Relaxed structures: Fm-3m Pt(100) on Fd-3m PrPt2(100)

4 cells of Pt(100) on 1 of PrPt2(100), with [01-1] along [011]; the film is strained by −1.3% and −1.3% in the plane and +2.1% along its normal. The learned potential PET-MAD placed the film on the substrate, for up to three pairs of terminations. DFT then relaxed up to 6 Å on each side of the interface, with the rest of the substrate held and the rest of the film rigid, and the same atoms of each slab alone.

The interface (Pr6Pt36), relaxed in r2SCAN+rVV10:
42
Lattice="5.4933 0 0 0 5.4933 0 0 0 35.84" pbc="T T F"
Pr 2.739 2.756 6.661
Pt 1.319 0.005 7.614
Pt 4.173 5.49 7.619
Pr 5.489 2.75 8.574
Pt 2.747 1.387 9.501
Pt 2.74 4.106 9.499
Pr 0.001 0.005 10.523
Pt 1.377 2.747 11.49
Pt 4.125 2.748 11.482
Pr 2.748 5.492 12.481
Pt 0.001 1.377 13.402
Pt 0.001 4.118 13.4
Pr 2.749 2.745 14.45
Pt 1.381 5.492 15.282
Pt 4.117 5.492 15.283
Pr 0.003 2.748 16.654
Pt 2.749 1.374 17.18
Pt 2.749 4.112 17.179
Pt 1.343 5.487 19.131
Pt 4.157 5.487 19.13
Pt 1.376 2.741 19.184
Pt 4.124 2.741 19.184
Pt 0.004 1.358 21.151
Pt 2.75 1.352 21.205
Pt 0.004 4.122 21.151
Pt 2.75 4.127 21.205
Pt 1.372 2.739 23.166
Pt 4.129 2.739 23.166
Pt 1.371 5.486 23.188
Pt 4.129 5.486 23.188
Pt 0.004 1.366 25.165
Pt 2.75 1.366 25.165
Pt 0.004 4.112 25.165
Pt 2.75 4.112 25.165
Pt 1.377 2.739 27.166
Pt 4.123 2.739 27.166
Pt 1.377 5.485 27.166
Pt 4.123 5.485 27.166
Pt 0.004 1.368 29.116
Pt 2.751 1.368 29.116
Pt 0.004 4.114 29.116
Pt 2.751 4.114 29.116

The strained slab of Fm-3m Pt(100) alone (Pt24), relaxed in r2SCAN+rVV10:
24
Lattice="5.4933 0 0 0 5.4933 0 0 0 23.04" pbc="T T F"
Pt 1.386 2.735 6.572
Pt 4.132 2.735 6.572
Pt 1.385 5.481 6.572
Pt 4.132 5.481 6.572
Pt 0.013 1.36 8.525
Pt 2.759 1.36 8.525
Pt 0.013 4.107 8.525
Pt 2.759 4.107 8.525
Pt 1.387 2.732 10.512
Pt 4.134 2.732 10.512
Pt 1.387 5.479 10.512
Pt 4.133 5.479 10.512
Pt 0.015 1.357 12.516
Pt 2.761 1.357 12.516
Pt 0.015 4.103 12.516
Pt 2.761 4.103 12.516
Pt 1.388 2.73 14.516
Pt 4.135 2.73 14.516
Pt 1.388 5.476 14.516
Pt 4.135 5.476 14.516
Pt 0.015 1.359 16.467
Pt 2.762 1.359 16.467
Pt 0.015 4.105 16.467
Pt 2.762 4.105 16.467

The interface (Pr6Pt36), relaxed in r2SCAN+rVV10:
42
Lattice="5.4933 0 0 0 5.4933 0 0 0 35.84" pbc="T T F"
Pt 4.186 0 6.89
Pt 1.311 5.492 6.887
Pr 0.007 2.752 7.17
Pt 2.749 1.38 8.728
Pt 2.747 4.108 8.722
Pr 0 0.002 9.551
Pt 1.371 2.744 10.624
Pt 4.133 2.748 10.617
Pr 2.747 0 11.593
Pt -0.001 1.391 12.555
Pt 0.001 4.104 12.553
Pr 2.748 2.747 13.583
Pt 1.411 0.001 14.412
Pt 4.083 0 14.411
Pr 0.001 2.752 15.54
Pt 2.747 1.376 16.474
Pt 2.747 4.124 16.477
Pr 0.001 0.007 17.032
Pt 1.414 1.448 18.947
Pt 4.079 1.448 18.946
Pt 1.415 4.067 18.951
Pt 4.08 4.068 18.952
Pt 0 0.011 20.935
Pt 2.747 0.011 20.982
Pt 0 2.756 20.994
Pt 2.747 2.756 21.07
Pt 1.366 1.374 22.997
Pt 4.128 1.374 22.997
Pt 1.366 4.139 22.997
Pt 4.128 4.139 22.997
Pt 0 0.01 24.986
Pt 2.747 0.01 24.986
Pt 0 2.757 24.986
Pt 2.747 2.757 24.986
Pt 1.373 1.383 26.986
Pt 4.12 1.383 26.986
Pt 1.373 4.13 26.986
Pt 4.12 4.13 26.986
Pt 0 0.012 28.937
Pt 2.747 0.012 28.937
Pt 0 2.759 28.937
Pt 2.747 2.759 28.937

The interface (Pr6Pt36), relaxed in r2SCAN+rVV10:
42
Lattice="5.4933 0 0 0 5.4933 0 0 0 35.84" pbc="T T F"
Pt 4.452 5.481 6.518
Pr 0.162 2.754 6.825
Pt 2.675 1.35 8.06
Pt 2.659 4.137 8.051
Pr 0.082 0.006 9.017
Pt 1.349 2.744 9.988
Pt 4.111 2.751 9.959
Pr 2.79 5.491 10.95
Pt 0 1.373 11.948
Pt 0 4.12 11.948
Pr 2.777 2.744 12.932
Pt 4.087 5.492 13.816
Pt 1.349 5.49 13.88
Pr 0.122 2.741 14.902
Pt 2.796 4.106 15.748
Pt 2.794 1.373 15.753
Pr 0.294 5.486 17.049
Pt 4.238 2.74 17.449
Pt 2.576 1.345 19.192
Pt 2.578 4.125 19.2
Pt 5.366 1.38 19.445
Pt 5.367 4.093 19.445
Pt 1.257 5.482 21.334
Pt 3.948 5.482 21.339
Pt 1.275 2.735 21.36
Pt 3.946 2.735 21.383
Pt 5.363 1.358 23.339
Pt 5.363 4.112 23.34
Pt 2.614 1.357 23.361
Pt 2.614 4.112 23.36
Pt 1.245 2.734 25.34
Pt 3.991 2.734 25.34
Pt 1.245 5.481 25.34
Pt 3.991 5.481 25.34
Pt 2.618 1.36 27.34
Pt 5.364 1.36 27.34
Pt 2.618 4.107 27.34
Pt 5.364 4.107 27.34
Pt 1.245 2.736 29.291
Pt 3.992 2.736 29.291
Pt 1.245 5.483 29.291
Pt 3.992 5.483 29.291
